Relaxed structures from a DFT study of AlMe3 adsorbed on Si(100)-(2×1), with one Br on each dimer atom

They can include metastable forms and reference structures, such as a clean host or a free molecule. Learned potentials proposed many of the starting structures, and made any amorphous part.

A slab (AlBr8C3H25Si56), relaxed in r2SCAN+rVV10 with the first 32 atoms held:
93
Lattice="10.8715 0 0 0 10.8715 0 0 0 32" pbc="T T F"
H 0.806 0.806 5.004
H 6.24 0.804 5
H 1.912 1.912 5.004
H 7.349 1.914 5
H 3.524 3.524 5.004
H 8.958 3.522 5
H 4.63 4.63 5.004
H 10.067 4.632 5
H 0.804 6.24 5
H 6.242 6.242 5.004
H 1.914 7.349 5
H 7.348 7.348 5.004
H 3.522 8.958 5
H 8.959 8.959 5.004
H 4.632 10.067 5
H 10.066 10.066 5.004
Si 0 0 5.927
Si 5.436 0 5.927
Si 2.718 2.718 5.927
Si 8.154 2.718 5.927
Si 0 5.436 5.927
Si 5.436 5.436 5.927
Si 2.718 8.154 5.927
Si 8.154 8.154 5.927
Si 4.077 1.359 7.286
Si 9.513 1.359 7.286
Si 1.359 4.077 7.286
Si 6.795 4.077 7.286
Si 4.077 6.795 7.286
Si 9.513 6.795 7.286
Si 1.359 9.513 7.286
Si 6.795 9.513 7.286
Si 8.132 0.022 8.643
Si 5.459 2.696 8.642
Si 10.85 2.74 8.644
Si 8.176 5.414 8.641
Si 2.696 5.458 8.643
Si 0.021 8.133 8.643
Si 5.414 8.176 8.644
Si 2.74 10.85 8.641
Si 1.359 1.356 9.921
Si 4.078 4.076 9.92
Si 6.799 6.796 9.921
Si 9.513 9.513 9.924
Si 6.795 1.359 10.079
Si 9.51 4.079 10.078
Si 1.359 6.796 10.077
Si 4.075 9.515 10.078
Si 0.001 -0.001 11.247
Si 2.72 2.714 11.239
Si 5.441 5.434 11.239
Si 8.155 8.154 11.247
Si 5.435 0.001 11.476
Si 8.153 2.719 11.476
Si 10.868 5.44 11.474
Si 2.714 8.158 11.474
Si 9.579 1.296 12.724
Si 4.01 1.425 12.728
Si 1.418 4.005 12.711
Si 6.729 4.144 12.729
Si 4.149 6.735 12.711
Si 9.449 6.865 12.733
Si 6.858 9.447 12.724
Si 1.289 9.577 12.733
Si 2.215 0.502 13.938
Si 0.507 2.212 13.938
Si 4.927 3.227 13.939
Si 3.221 4.931 13.895
Si 7.652 5.939 13.938
Si 5.942 7.647 13.937
Si 8.65 10.376 13.932
Si 10.359 8.667 13.95
Br 8.107 0.051 16.015
Br 0.017 2.731 16.038
Br 8.171 5.418 16.032
Br 2.611 5.551 15.959
Br 5.421 8.151 16.036
Br 2.737 10.858 16.033
Br 5.397 2.764 16.058
Br 10.849 8.187 16.062
H 2.803 2.554 18.013
H 5.646 5.647 17.952
H 2.598 7.39 18.622
H 1.184 6.332 18.722
C 2.593 3.115 18.929
Al 3.359 4.915 18.856
C 5.3 5.175 18.877
H 5.864 4.246 18.994
H 1.509 3.111 19.067
C 2.202 6.486 19.093
H 3.031 2.535 19.749
H 5.597 5.846 19.69
H 2.11 6.709 20.163

A slab (AlBr8C3H25Si56), relaxed in r2SCAN+rVV10 with the first 32 atoms held:
93
Lattice="10.8715 0 0 0 10.8715 0 0 0 32" pbc="T T F"
H 0.806 0.806 5.004
H 6.24 0.804 5
H 1.912 1.912 5.004
H 7.349 1.914 5
H 3.524 3.524 5.004
H 8.958 3.522 5
H 4.63 4.63 5.004
H 10.067 4.632 5
H 0.804 6.24 5
H 6.242 6.242 5.004
H 1.914 7.349 5
H 7.348 7.348 5.004
H 3.522 8.958 5
H 8.959 8.959 5.004
H 4.632 10.067 5
H 10.066 10.066 5.004
Si 0 0 5.927
Si 5.436 0 5.927
Si 2.718 2.718 5.927
Si 8.154 2.718 5.927
Si 0 5.436 5.927
Si 5.436 5.436 5.927
Si 2.718 8.154 5.927
Si 8.154 8.154 5.927
Si 4.077 1.359 7.286
Si 9.513 1.359 7.286
Si 1.359 4.077 7.286
Si 6.795 4.077 7.286
Si 4.077 6.795 7.286
Si 9.513 6.795 7.286
Si 1.359 9.513 7.286
Si 6.795 9.513 7.286
Si 8.132 0.023 8.644
Si 5.458 2.696 8.642
Si 10.85 2.74 8.643
Si 8.176 5.415 8.643
Si 2.696 5.458 8.644
Si 0.022 8.133 8.642
Si 5.414 8.176 8.641
Si 2.74 10.85 8.643
Si 1.359 1.358 9.922
Si 4.079 4.078 9.921
Si 6.794 6.797 9.919
Si 9.512 9.511 9.922
Si 6.794 1.36 10.079
Si 9.514 4.077 10.077
Si 1.358 6.796 10.079
Si 4.077 9.512 10.077
Si 2.72 2.717 11.241
Si 5.439 5.436 11.241
Si 8.154 8.152 11.242
Si 0 10.869 11.244
Si 8.15 2.722 11.475
Si 10.867 5.44 11.475
Si 2.719 8.154 11.476
Si 5.436 10.869 11.476
Si 9.574 1.292 12.72
Si 4.01 1.422 12.725
Si 1.426 4.014 12.718
Si 6.742 4.162 12.728
Si 4.145 6.728 12.722
Si 9.429 6.851 12.728
Si 6.861 9.445 12.725
Si 1.295 9.578 12.728
Si 2.208 0.509 13.938
Si 0.5 2.218 13.922
Si 4.939 3.227 13.912
Si 3.226 4.93 13.931
Si 5.957 7.631 13.922
Si 10.364 8.649 13.922
Si 8.662 10.363 13.933
Si 7.662 5.93 13.994
C 8.056 5.545 15.795
H 8.845 4.793 15.858
Br 8.166 0.001 16.043
Br 5.499 2.724 16.012
Br 10.848 2.779 16.015
Br 2.714 5.431 16.034
Br 10.847 8.073 16.02
Br 5.446 8.151 16.034
Br 2.712 10.867 16.041
H 7.149 5.175 16.279
H 8.385 6.472 16.272
H 8.185 2.904 17.878
H 7.99 7.744 18.528
H 6.781 3.421 18.819
C 7.872 3.45 18.772
Al 8.565 5.263 18.784
Br 10.841 5.441 18.753
H 6.521 6.8 18.814
C 7.574 6.901 19.086
H 8.259 2.891 19.63
H 7.613 7.176 20.146

A slab (AlBr8C3H25Si56), relaxed in r2SCAN+rVV10 with the first 32 atoms held:
93
Lattice="10.8715 0 0 0 10.8715 0 0 0 32" pbc="T T F"
H 0.806 0.806 5.004
H 6.24 0.804 5
H 1.912 1.912 5.004
H 7.349 1.914 5
H 3.524 3.524 5.004
H 8.958 3.522 5
H 4.63 4.63 5.004
H 10.067 4.632 5
H 0.804 6.24 5
H 6.242 6.242 5.004
H 1.914 7.349 5
H 7.348 7.348 5.004
H 3.522 8.958 5
H 8.959 8.959 5.004
H 4.632 10.067 5
H 10.066 10.066 5.004
Si 0 0 5.927
Si 5.436 0 5.927
Si 2.718 2.718 5.927
Si 8.154 2.718 5.927
Si 0 5.436 5.927
Si 5.436 5.436 5.927
Si 2.718 8.154 5.927
Si 8.154 8.154 5.927
Si 4.077 1.359 7.286
Si 9.513 1.359 7.286
Si 1.359 4.077 7.286
Si 6.795 4.077 7.286
Si 4.077 6.795 7.286
Si 9.513 6.795 7.286
Si 1.359 9.513 7.286
Si 6.795 9.513 7.286
Si 8.132 0.022 8.641
Si 5.458 2.696 8.642
Si 10.85 2.739 8.642
Si 8.176 5.414 8.645
Si 2.695 5.458 8.641
Si 0.022 8.132 8.644
Si 5.414 8.176 8.641
Si 2.74 10.849 8.645
Si 1.359 1.36 9.922
Si 4.074 4.075 9.919
Si 6.791 6.794 9.921
Si 9.513 9.515 9.921
Si 6.795 1.358 10.076
Si 9.516 4.075 10.078
Si 1.36 6.794 10.079
Si 4.078 9.509 10.08
Si 10.87 0.003 11.245
Si 2.714 2.721 11.243
Si 5.426 5.44 11.24
Si 8.15 8.157 11.239
Si 5.437 0 11.475
Si 8.156 2.715 11.474
Si 0.009 5.426 11.477
Si 2.724 8.146 11.478
Si 9.578 1.293 12.733
Si 4.012 1.427 12.719
Si 1.449 4.021 12.739
Si 6.719 4.136 12.709
Si 4.125 6.703 12.739
Si 9.452 6.861 12.709
Si 6.864 9.451 12.728
Si 1.297 9.576 12.717
Si 2.216 0.502 13.927
Si 0.514 2.218 13.927
Si 4.912 3.239 13.921
Si 7.635 5.949 13.889
Si 5.926 7.65 13.92
Si 10.371 8.654 13.925
Si 8.664 10.364 13.944
Si 3.208 4.941 14.02
C 2.814 5.326 15.808
H 1.986 6.033 15.879
Br 0.03 2.745 16.04
Br 5.46 2.685 16.017
Br 8.225 5.346 15.98
Br 0.014 8.108 16.021
Br 5.443 8.127 16.04
Br 2.733 10.844 16.023
Br 8.168 10.857 16.049
H 2.54 4.409 16.331
H 3.688 5.76 16.296
H 5.246 4.948 18.033
H 8.494 3.598 18.703
H 9.776 4.82 18.751
C 5.546 5.623 18.838
Al 7.459 5.948 18.809
H 4.948 6.532 18.764
Br 8.181 8.106 18.979
C 8.786 4.559 19.133
H 5.275 5.126 19.776
H 8.893 4.407 20.213
